Relaxed structures from a DFT study of Sc on Cd's site at the I2 stacking fault on (0001) in CdS (P63mc)

They can include metastable forms and reference structures, such as a clean host or a free molecule. Learned potentials proposed many of the starting structures, and made any amorphous part.

A guest at one site (Cd95S96Sc, charge +1), relaxed in r2SCAN:
192
Lattice="12.4917 -7.2121 0 0 14.4242 0 -2.082 -1.202 27.0713" pbc="T T T"
Cd 10.41 -3.606 -0.003
Cd 4.163 0 0.001
Cd 8.328 0 -0.002
Cd 2.081 3.605 0.001
Cd 6.245 3.606 0.002
Cd 10.411 3.605 -0.001
Cd 4.164 7.213 -0.002
Cd 8.327 7.213 -0.001
Cd 2.082 10.818 -0.003
S 6.246 -3.607 2.548
S 10.409 -3.606 2.549
S 0.001 0.001 2.547
S 8.327 0.001 2.549
S -0.001 7.213 2.548
S 4.164 7.211 2.549
S 2.082 10.817 2.549
S 4.164 0.001 2.552
S 2.083 3.605 2.552
S 6.245 3.606 2.553
S 10.411 3.606 2.55
S 8.328 7.213 2.55
Cd 10.412 -6.01 3.374
Cd 4.164 -2.405 3.373
Cd 8.327 -2.403 3.374
Cd 2.081 1.201 3.378
Cd 6.246 1.201 3.378
Cd 10.409 1.201 3.374
Cd -0.001 4.808 3.373
Cd 4.164 4.809 3.378
Cd 8.328 4.808 3.374
Cd 2.082 8.413 3.374
Cd 6.245 8.414 3.374
Cd 0.001 12.022 3.374
S 10.414 -6.011 5.93
S 4.164 -2.405 5.929
S 8.327 -2.401 5.93
S 2.082 1.202 5.936
S 6.245 1.202 5.936
S 10.406 1.201 5.931
S 0 4.808 5.929
S 4.164 4.808 5.936
S 8.328 4.808 5.93
S 2.084 8.411 5.93
S 6.243 8.411 5.931
S 0.001 12.024 5.93
Cd 6.247 -3.608 6.745
Cd 10.408 -3.606 6.745
Cd 4.164 -0.003 6.747
Cd 2.079 3.607 6.747
Cd 6.248 3.607 6.747
Cd 10.412 3.606 6.745
Cd -0.001 7.214 6.745
Cd 8.329 7.214 6.745
Cd 2.081 10.816 6.745
Cd 0.001 0 6.758
Cd 8.327 0 6.758
Cd 4.164 7.211 6.758
S 6.246 -3.612 9.304
S 10.405 -3.603 9.304
S 0.007 0.004 9.324
S 4.164 -0.007 9.315
S 8.321 0.004 9.324
S 2.076 3.61 9.315
S 6.252 3.61 9.316
S 10.415 3.609 9.304
S -0.005 7.215 9.304
S 4.164 7.204 9.323
S 8.333 7.215 9.304
S 2.082 10.812 9.304
Cd 10.409 -6.003 10.128
Cd 4.164 -2.421 10.122
Cd 8.322 -2.409 10.128
Cd 2.086 1.205 10.101
Cd 6.241 1.204 10.101
Cd 10.411 1.209 10.128
Cd -0.015 4.816 10.122
Cd 4.164 4.803 10.101
Cd 8.343 4.817 10.122
Cd 2.075 8.411 10.128
Cd 6.253 8.411 10.128
Cd 0.006 12.015 10.128
S 10.419 -6.01 12.685
S 4.164 -2.404 12.68
S 8.323 -2.397 12.685
S 2.148 1.24 12.719
S 6.18 1.24 12.719
S 10.401 1.202 12.685
S 4.164 4.732 12.719
S 0 4.808 12.68
S 8.328 4.808 12.68
S 2.086 8.406 12.685
S 6.242 8.406 12.685
S 0.005 12.028 12.685
Cd 8.328 -4.808 13.525
Cd 2.085 -1.235 13.54
Cd 6.243 -1.235 13.54
Cd 10.408 -1.201 13.531
Cd -0.027 2.423 13.54
Sc 4.164 2.404 13.531
Cd 8.355 2.423 13.54
Cd 2.052 6.024 13.54
Cd 6.276 6.024 13.54
Cd 10.412 6.011 13.531
Cd 0 9.616 13.525
Cd 4.164 9.614 13.531
S 4.164 2.404 15.994
S 8.328 -4.808 16.07
S 2.075 -1.195 16.076
S 6.253 -1.195 16.076
S 10.419 -1.207 16.073
S 0.002 2.394 16.076
S 8.325 2.394 16.076
S 2.092 6.013 16.076
S 6.236 6.013 16.076
S 10.401 6.005 16.073
S 0 9.616 16.07
S 4.164 9.626 16.073
Cd 6.25 -3.608 16.927
Cd 10.406 -3.609 16.926
Cd -0.017 -0.01 16.934
Cd 4.164 -0.035 16.93
Cd 8.345 -0.01 16.934
Cd 2.052 3.623 16.93
Cd 6.276 3.623 16.93
Cd 10.414 3.603 16.927
Cd 0.001 7.217 16.927
Cd 4.164 7.232 16.934
Cd 8.327 7.217 16.927
Cd 2.078 10.816 16.926
S 6.246 -3.604 19.464
S 10.411 -3.607 19.464
S -0.001 -0.001 19.468
S 4.164 0.009 19.455
S 8.329 -0.001 19.469
S 2.09 3.602 19.455
S 6.238 3.602 19.455
S 10.408 3.605 19.464
S 0.002 7.211 19.464
S 4.164 7.214 19.468
S 8.326 7.211 19.464
S 2.082 10.82 19.464
Cd 8.328 -4.808 20.31
Cd 2.082 -1.202 20.308
Cd 6.246 -1.202 20.309
Cd 10.413 -1.204 20.312
Cd 0 2.404 20.308
Cd 4.164 2.404 20.324
Cd 8.328 2.404 20.309
Cd 2.082 6.01 20.309
Cd 6.246 6.01 20.309
Cd 10.407 6.009 20.312
Cd 0 9.616 20.31
Cd 4.164 9.619 20.312
S 2.084 -1.201 22.849
S 6.244 -1.201 22.849
S 0.002 2.405 22.849
S 8.325 2.405 22.849
S 2.082 6.007 22.849
S 6.246 6.007 22.849
S 8.328 -4.808 22.851
S 10.41 -1.202 22.853
S 4.164 2.404 22.857
S 10.41 6.01 22.853
S 0 9.616 22.851
S 4.164 9.616 22.853
Cd 6.246 -3.605 23.69
Cd 10.41 -3.607 23.691
Cd 0.001 0 23.689
Cd 4.164 -0.002 23.696
Cd 8.327 0 23.689
Cd 2.08 3.607 23.696
Cd 6.247 3.607 23.697
Cd 10.409 3.605 23.69
Cd 0.001 7.212 23.69
Cd 4.164 7.211 23.689
Cd 8.327 7.212 23.69
Cd 2.082 10.819 23.691
S 6.246 -3.606 26.236
S 10.41 -3.607 26.237
S 0.001 0 26.235
S 4.163 0 26.24
S 8.327 0 26.235
S 2.082 3.605 26.24
S 6.245 3.606 26.241
S 10.409 3.605 26.236
S 0 7.212 26.236
S 4.164 7.212 26.235
S 8.327 7.212 26.236
S 2.082 10.819 26.237
Cd 4.164 -4.808 27.068
Cd -2.082 -1.202 27.067
Cd -2.082 6.01 27.068

A guest at one site (Cd95S96Sc, charge +1), relaxed in r2SCAN:
192
Lattice="12.4917 -7.2121 0 0 14.4242 0 -2.082 -1.202 27.0713" pbc="T T T"
S 6.245 -3.606 2.546
S 10.411 -3.607 2.55
S 8.327 0.001 2.545
S 10.412 3.606 2.546
S 0 7.211 2.546
S 4.165 7.211 2.546
S 8.329 7.214 2.546
S 2.082 10.82 2.55
S -0.001 0 2.553
S 4.165 0 2.554
S 2.082 3.607 2.554
S 6.245 3.605 2.55
Cd 10.408 -6.01 3.369
Cd 4.165 -2.406 3.369
Cd 8.327 -2.403 3.361
Cd 2.082 1.202 3.36
Cd 6.248 1.202 3.37
Cd 10.41 1.202 3.365
Cd -0.001 4.81 3.369
Cd 4.165 4.81 3.369
Cd 8.329 4.809 3.361
Cd 2.082 8.413 3.361
Cd 6.246 8.414 3.365
Cd -0.001 12.019 3.369
S 10.409 -6.011 5.935
S 4.166 -2.404 5.935
S 8.329 -2.405 5.92
S 2.081 1.202 5.934
S 6.247 1.2 5.935
S 10.41 1.202 5.923
S 0.001 4.809 5.934
S 4.163 4.809 5.935
S 8.327 4.807 5.92
S 2.082 8.415 5.92
S 6.246 8.414 5.924
S -0.002 12.02 5.935
Cd 6.253 -3.609 6.747
Cd 10.405 -3.603 6.744
Cd -0.007 -0.004 6.719
Cd 4.17 -0.004 6.718
Cd 8.334 -0.005 6.746
Cd 2.082 3.613 6.718
Cd 6.251 3.609 6.743
Cd 10.403 3.603 6.746
Cd 0.001 7.22 6.746
Cd 4.163 7.22 6.746
Cd 8.321 7.207 6.746
Cd 2.082 10.812 6.743
S 6.245 -3.599 9.303
S 10.412 -3.607 9.3
S 0.058 0.033 9.333
S 4.107 0.033 9.333
S 8.322 -0.003 9.303
S 2.082 3.539 9.333
S 6.244 3.604 9.3
S 10.411 3.613 9.302
S 0.006 7.207 9.302
S 4.159 7.207 9.303
S 8.335 7.209 9.302
S 2.082 10.82 9.3
Cd 8.328 -2.404 10.149
Sc 2.083 1.201 10.114
Cd 10.41 1.202 10.139
Cd 8.328 4.808 10.149
Cd 2.082 8.413 10.149
Cd 6.246 8.414 10.138
Cd 10.379 -5.993 10.154
Cd 4.164 -2.44 10.154
Cd 6.277 1.219 10.155
Cd -0.03 4.826 10.155
Cd 4.194 4.825 10.154
Cd -0.001 11.984 10.155
S 2.083 1.201 12.583
S 10.412 -6.021 12.689
S 4.173 -2.398 12.69
S 8.339 -2.411 12.691
S 6.244 1.191 12.69
S 10.41 1.202 12.684
S 0.01 4.811 12.69
S 4.154 4.811 12.689
S 8.317 4.802 12.691
S 2.082 8.426 12.691
S 6.246 8.414 12.684
S -0.008 12.027 12.69
Cd 8.325 -4.813 13.542
Cd 2.083 -1.232 13.533
Cd 6.264 -1.212 13.548
Cd 10.411 -1.197 13.542
Cd -0.024 2.417 13.532
Cd 4.189 2.418 13.534
Cd 8.332 2.4 13.542
Cd 2.082 6.03 13.548
Cd 6.244 6.015 13.541
Cd 10.392 6 13.548
Cd -0.005 9.615 13.542
Cd 4.169 9.614 13.542
S 8.333 -4.813 16.08
S 2.082 -1.189 16.061
S 6.252 -1.205 16.084
S 10.417 -1.204 16.08
S 0.012 2.397 16.06
S 4.153 2.397 16.061
S 8.324 2.399 16.08
S 2.083 6.016 16.084
S 6.24 6.008 16.08
S 10.405 6.007 16.084
S -0.001 9.622 16.08
S 4.166 9.622 16.08
Cd 6.253 -3.61 16.932
Cd 10.417 -3.61 16.921
Cd -0.006 -0.004 16.926
Cd 4.171 -0.004 16.927
Cd 8.335 -0.004 16.932
Cd 2.082 3.613 16.927
Cd 6.24 3.602 16.921
Cd 10.404 3.602 16.932
Cd 0.001 7.219 16.932
Cd 4.164 7.219 16.932
Cd 8.322 7.208 16.932
Cd 2.082 10.826 16.921
S 6.248 -3.607 19.472
S 10.415 -3.608 19.462
S 0.001 0 19.465
S 4.164 0 19.466
S 8.33 -0.001 19.472
S 2.082 3.605 19.465
S 6.243 3.604 19.462
S 10.409 3.606 19.472
S 0.001 7.214 19.472
S 4.164 7.214 19.472
S 8.327 7.211 19.472
S 2.083 10.823 19.463
Cd 8.332 -4.808 20.308
Cd 2.082 -1.201 20.31
Cd 6.246 -1.202 20.309
Cd 10.412 -1.205 20.308
Cd 0.002 2.403 20.31
Cd 4.163 2.403 20.309
Cd 8.325 2.404 20.308
Cd 2.083 6.01 20.309
Cd 6.245 6.007 20.308
Cd 10.411 6.01 20.309
Cd 0.002 9.619 20.308
Cd 4.163 9.619 20.308
S 8.33 -4.808 22.854
S 2.082 -1.201 22.855
S 6.246 -1.202 22.854
S 10.411 -1.203 22.854
S 0.001 2.403 22.855
S 4.164 2.404 22.854
S 8.328 2.405 22.854
S 2.083 6.009 22.854
S 6.247 6.009 22.854
S 10.412 6.011 22.855
S 0.002 9.617 22.854
S 4.164 9.618 22.854
Cd 6.247 -3.606 23.686
Cd 10.411 -3.606 23.688
Cd 0.001 0 23.691
Cd 4.164 0 23.688
Cd 8.329 0 23.684
Cd 2.083 3.606 23.688
Cd 6.246 3.606 23.688
Cd 10.411 3.606 23.685
Cd 0.001 7.213 23.686
Cd 4.165 7.213 23.684
Cd 8.329 7.212 23.685
Cd 2.083 10.819 23.688
S 6.247 -3.606 26.237
S 10.411 -3.607 26.239
S 0.001 0 26.243
S 4.163 0 26.239
S 8.329 0 26.235
S 2.082 3.605 26.239
S 6.245 3.606 26.239
S 10.411 3.607 26.237
S 0.001 7.213 26.237
S 4.164 7.213 26.235
S 8.329 7.212 26.237
S 2.082 10.82 26.239
Cd 4.164 -4.808 27.061
Cd 8.329 -4.809 27.064
Cd -2.082 -1.202 27.065
Cd 2.083 -1.202 27.066
Cd 6.247 -1.202 27.061
Cd 0.001 2.405 27.066
Cd 4.164 2.404 27.065
Cd 8.329 2.404 27.061
Cd -2.082 6.01 27.061
Cd 2.083 6.01 27.061
Cd 6.246 6.011 27.061
Cd 0 9.617 27.064

A guest at one site (Cd95S96Sc, charge +1), relaxed in r2SCAN:
192
Lattice="12.4917 -7.2121 0 0 14.4242 0 -2.082 -1.202 27.0713" pbc="T T T"
Cd 6.246 -3.607 0.002
Cd 10.41 -3.607 0.001
Cd 4.166 -0.001 0.009
Cd 8.328 0 0.003
Cd 2.082 3.608 0.009
Cd 6.246 3.605 0.001
Cd 10.41 3.606 0.002
Cd 0 7.212 0.002
Cd 4.164 7.212 0.003
Cd 8.328 7.212 0.002
Cd 12.49 7.21 0.01
Cd 2.082 10.819 0.001
S 6.245 -3.606 2.547
S 10.41 -3.607 2.547
S 8.328 0 2.549
S 6.246 3.606 2.546
S 10.411 3.606 2.548
S 0 7.211 2.547
S 4.164 7.211 2.549
S 8.329 7.213 2.548
S 2.081 10.818 2.547
S 0 0 2.553
S 4.164 0 2.552
S 2.082 3.605 2.552
Cd 10.409 -6.01 3.384
Cd 4.163 -2.405 3.382
Cd 8.328 -2.405 3.38
Cd 2.082 1.202 3.386
Cd 6.247 1.203 3.382
Cd 10.411 1.202 3.38
Cd -0.001 4.808 3.382
Cd 4.165 4.807 3.382
Cd 8.329 4.808 3.379
Cd 2.081 8.414 3.38
Cd 6.247 8.414 3.38
Cd 0 12.019 3.384
S 10.41 -6.01 5.935
S 4.163 -2.404 5.932
S 8.328 -2.406 5.931
S 2.082 1.201 5.937
S 6.245 1.203 5.933
S 10.412 1.203 5.931
S 0 4.806 5.932
S 4.165 4.806 5.933
S 8.329 4.808 5.93
S 2.08 8.415 5.931
S 6.248 8.415 5.931
S 0 12.02 5.935
Cd 6.244 -3.605 6.758
Cd 10.41 -3.606 6.759
Cd 0 -0.001 6.762
Cd 4.164 -0.001 6.759
Cd 8.328 -0.001 6.75
Cd 2.082 3.606 6.759
Cd 6.249 3.607 6.758
Cd 10.409 3.606 6.759
Cd 0 7.21 6.758
Cd 4.164 7.212 6.75
Cd 8.328 7.211 6.759
Cd 2.083 10.818 6.759
S 6.241 -3.603 9.314
S 10.41 -3.606 9.316
S 0.001 0 9.32
S 4.165 0 9.316
S 8.329 0 9.305
S 2.083 3.606 9.316
S 6.252 3.609 9.315
S 10.41 3.606 9.316
S 0.001 7.206 9.314
S 4.165 7.212 9.305
S 8.328 7.212 9.316
S 2.083 10.818 9.316
Cd 10.408 -6.009 10.129
Cd 4.162 -2.402 10.139
Cd 8.325 -2.402 10.126
Cd 2.085 1.203 10.129
Cd 6.25 1.203 10.125
Cd 10.41 1.198 10.125
Cd 0.001 4.805 10.139
Cd 4.168 4.81 10.125
Cd 8.332 4.81 10.139
Cd 2.083 8.41 10.126
Cd 6.243 8.416 10.125
Cd 0.001 12.018 10.129
S 10.405 -6.006 12.699
S 4.157 -2.399 12.706
S 8.323 -2.4 12.685
S 2.089 1.205 12.699
S 6.253 1.205 12.685
S 10.41 1.195 12.685
S 0.001 4.799 12.706
S 4.171 4.812 12.685
S 8.337 4.813 12.706
S 2.083 8.407 12.685
S 6.241 8.417 12.685
S 0.001 12.013 12.699
Cd 8.313 -4.799 13.507
Cd 2.078 -1.199 13.491
Cd 6.247 -1.194 13.514
Cd 10.404 -1.205 13.514
Cd 0.001 2.398 13.491
Cd 4.18 2.413 13.506
Cd 8.335 2.4 13.514
Cd 2.09 6.007 13.514
Cd 6.246 6.018 13.514
Cd 10.416 6.013 13.491
Cd 0.001 9.598 13.507
Cd 4.158 9.612 13.514
S 8.328 -4.807 16.064
S 2.016 -1.163 16.108
S 6.237 -1.201 16.071
S 10.414 -1.21 16.071
S 0.001 2.327 16.108
S 4.166 2.405 16.064
S 8.334 2.412 16.071
S 2.079 6.001 16.071
S 6.256 6.011 16.071
S 10.478 6.049 16.108
S 0.001 9.615 16.064
S 4.159 9.624 16.071
Cd 6.244 -3.604 16.918
Cd 10.38 -3.592 16.927
Sc 0.001 0 16.927
Cd 4.192 0.02 16.927
Cd 8.329 0 16.912
Cd 2.114 3.62 16.927
Cd 6.25 3.608 16.918
Cd 10.414 3.573 16.927
Cd 0.001 7.209 16.918
Cd 4.165 7.212 16.912
Cd 8.302 7.232 16.927
Cd 2.079 10.785 16.927
S 0.001 0 19.386
S 6.244 -3.605 19.46
S 10.408 -3.61 19.462
S 4.163 0.005 19.462
S 8.329 0 19.455
S 2.086 3.602 19.462
S 6.249 3.607 19.46
S 10.416 3.606 19.462
S 0.001 7.209 19.46
S 4.165 7.212 19.455
S 8.331 7.217 19.462
S 2.078 10.818 19.462
Cd 8.318 -4.802 20.317
Cd 2.113 -1.22 20.318
Cd 6.252 -1.203 20.308
Cd 10.408 -1.197 20.308
Cd 0.001 2.439 20.318
Cd 4.175 2.41 20.318
Cd 8.325 2.4 20.308
Cd 2.085 6.015 20.308
Cd 6.241 6.009 20.308
Cd 10.38 5.993 20.318
Cd 0.001 9.604 20.317
Cd 4.168 9.612 20.308
S 2.075 -1.198 22.841
S 6.245 -1.202 22.846
S 10.41 -1.204 22.847
S 0 2.395 22.842
S 8.329 2.405 22.846
S 2.082 6.008 22.846
S 6.248 6.01 22.846
S 10.418 6.014 22.841
S 4.163 9.617 22.847
S 8.328 -4.808 22.852
S 4.164 2.404 22.852
S 0 9.616 22.852
Cd 6.244 -3.605 23.695
Cd 10.409 -3.605 23.693
Cd 0 0 23.71
Cd 4.166 0 23.693
Cd 8.328 0 23.693
Cd 2.083 3.607 23.693
Cd 6.249 3.607 23.695
Cd 10.409 3.605 23.693
Cd 0 7.209 23.695
Cd 4.164 7.212 23.693
Cd 8.327 7.212 23.693
Cd 2.083 10.817 23.693
S 6.246 -3.606 26.235
S 10.412 -3.608 26.233
S 0 -0.001 26.243
S 4.162 -0.002 26.233
S 8.328 0 26.234
S 2.08 3.605 26.233
S 6.246 3.606 26.235
S 10.41 3.608 26.233
S 0 7.212 26.235
S 4.164 7.212 26.234
S 8.33 7.21 26.233
S 2.082 10.82 26.233

A guest at one site (Cd95S96Sc, charge +1), relaxed in r2SCAN:
192
Lattice="12.4917 -7.2121 0 0 14.4242 0 -2.082 -1.202 27.0713" pbc="T T T"
Cd 10.401 -3.6 0.012
Cd 4.19 -0.014 0.004
Cd 8.334 0 0.004
Cd 12.49 0.005 0.004
Cd 2.082 3.637 0.005
Cd 6.256 3.612 0.012
Cd 10.407 3.602 0.004
Cd 4.167 7.217 0.004
Cd 8.323 7.212 0.004
Cd 12.467 7.198 0.005
Cd 2.082 10.807 0.012
Cd 6.25 10.814 0.004
S 6.245 -3.605 2.542
S 10.411 -3.606 2.546
S 0.01 0.005 2.53
S 4.156 0.005 2.53
S 8.327 0.001 2.542
S 2.083 3.596 2.53
S 6.247 3.606 2.546
S 10.412 3.607 2.542
S 0.001 7.211 2.542
S 4.164 7.211 2.542
S 8.33 7.213 2.542
S 2.083 10.819 2.546
Cd 10.411 -6.011 3.386
Cd 4.165 -2.403 3.386
Cd 8.327 -2.403 3.389
Cd 2.083 1.202 3.404
Cd 6.246 1.201 3.386
Cd 10.411 1.202 3.388
Cd 0.001 4.808 3.386
Cd 4.164 4.808 3.386
Cd 8.33 4.809 3.389
Cd 2.083 8.412 3.389
Cd 6.247 8.414 3.388
Cd 0 12.021 3.386
S 10.413 -6.011 5.926
S 4.164 -2.401 5.926
S 8.329 -2.404 5.929
S 2.082 1.202 5.936
S 6.244 1.201 5.926
S 10.411 1.202 5.928
S 0.003 4.807 5.926
S 4.162 4.807 5.926
S 8.329 4.808 5.929
S 2.083 8.415 5.929
S 6.247 8.414 5.929
S 0.001 12.023 5.926
Cd 6.246 -3.606 6.767
Cd 10.411 -3.607 6.767
Cd -0.001 -0.001 6.776
Cd 4.167 -0.001 6.775
Cd 8.328 0.001 6.768
Cd 2.083 3.608 6.775
Cd 6.246 3.606 6.766
Cd 10.412 3.606 6.768
Cd 0.001 7.211 6.767
Cd 4.165 7.212 6.768
Cd 8.329 7.213 6.768
Cd 2.082 10.82 6.766
S 6.245 -3.605 9.313
S 10.41 -3.606 9.313
S 0.001 0 9.32
S 4.164 0.001 9.319
S 8.328 0.001 9.314
S 2.083 3.606 9.319
S 6.247 3.607 9.312
S 10.412 3.606 9.314
S 0.001 7.211 9.313
S 4.165 7.212 9.314
S 8.329 7.214 9.314
S 2.082 10.819 9.313
Cd 10.41 -6.009 10.149
Cd 4.163 -2.405 10.147
Cd 8.328 -2.404 10.144
Cd 6.248 1.204 10.147
Cd 10.411 1.202 10.145
Cd -0.001 4.808 10.147
Cd 4.167 4.808 10.147
Cd 8.329 4.809 10.144
Cd 2.082 8.414 10.144
Cd 6.247 8.415 10.145
Cd 0.001 12.019 10.149
Cd 2.082 1.202 10.151
S 10.411 -6.01 12.702
S 4.163 -2.404 12.699
S 8.327 -2.405 12.697
S 2.082 1.202 12.704
S 6.247 1.204 12.699
S 10.412 1.201 12.697
S 0 4.807 12.699
S 4.166 4.807 12.699
S 8.33 4.809 12.697
S 2.081 8.413 12.697
S 6.246 8.416 12.697
S 0.001 12.02 12.702
Cd 8.328 -4.808 13.528
Cd 2.083 -1.202 13.531
Cd 6.246 -1.201 13.524
Cd 10.409 -1.203 13.524
Cd 0 2.404 13.531
Cd 4.165 2.404 13.529
Cd 8.331 2.405 13.524
Cd 2.083 6.009 13.524
Cd 6.248 6.012 13.525
Cd 10.41 6.01 13.529
Cd 0.001 9.616 13.528
Cd 4.163 9.616 13.524
S 8.329 -4.809 16.087
S 2.082 -1.202 16.09
S 6.245 -1.2 16.082
S 10.409 -1.204 16.082
S 0 2.404 16.091
S 4.163 2.403 16.088
S 8.331 2.405 16.082
S 2.083 6.008 16.082
S 6.248 6.012 16.082
S 10.41 6.01 16.089
S 0 9.617 16.087
S 4.162 9.616 16.082
Cd 6.244 -3.605 16.901
Cd 10.409 -3.605 16.911
Cd 0 -0.001 16.904
Cd 4.165 0 16.911
Cd 8.328 0 16.904
Cd 2.083 3.607 16.911
Cd 6.248 3.607 16.901
Cd 10.41 3.605 16.911
Cd 0 7.21 16.901
Cd 4.164 7.212 16.904
Cd 8.327 7.212 16.911
Cd 2.083 10.817 16.911
S 6.246 -3.606 19.459
S 10.411 -3.605 19.476
S 0 -0.001 19.477
S 4.164 -0.002 19.476
S 8.328 0 19.463
S 2.081 3.607 19.476
S 6.247 3.606 19.459
S 10.409 3.607 19.476
S 0 7.212 19.459
S 4.164 7.212 19.463
S 8.328 7.21 19.476
S 2.084 10.819 19.476
Cd 8.322 -4.805 20.281
Cd 2.088 -1.206 20.263
Cd 6.253 -1.207 20.285
Cd 10.411 -1.194 20.285
Cd 0 2.411 20.261
Cd 4.17 2.407 20.281
Cd 8.321 2.401 20.285
Cd 2.082 6.018 20.285
Cd 6.24 6.006 20.285
Cd 10.404 6.007 20.264
Cd 0 9.609 20.281
Cd 4.171 9.613 20.285
S 8.328 -4.808 22.837
S 6.239 -1.204 22.841
S 10.415 -1.207 22.841
S 4.164 2.404 22.837
S 8.33 2.411 22.841
S 2.077 6.005 22.841
S 6.253 6.008 22.841
S 0 9.617 22.837
S 4.162 9.623 22.841
S 2.024 -1.168 22.876
S 0 2.337 22.875
S 10.468 6.044 22.876
Cd 6.245 -3.605 23.688
Cd 10.379 -3.588 23.693
Sc 0 0 23.665
Cd 4.195 0.019 23.694
Cd 8.328 0 23.678
Cd 2.114 3.623 23.693
Cd 6.247 3.607 23.688
Cd 10.411 3.57 23.694
Cd 0 7.211 23.688
Cd 4.164 7.212 23.678
Cd 8.296 7.231 23.694
Cd 2.082 10.782 23.694
S 0 0.001 26.129
S 6.244 -3.604 26.228
S 10.408 -3.609 26.227
S 4.163 0.005 26.228
S 8.328 0 26.222
S 2.085 3.603 26.228
S 6.249 3.608 26.228
S 10.415 3.606 26.228
S 0.001 7.21 26.228
S 4.164 7.212 26.221
S 8.33 7.217 26.228
S 2.078 10.818 26.228
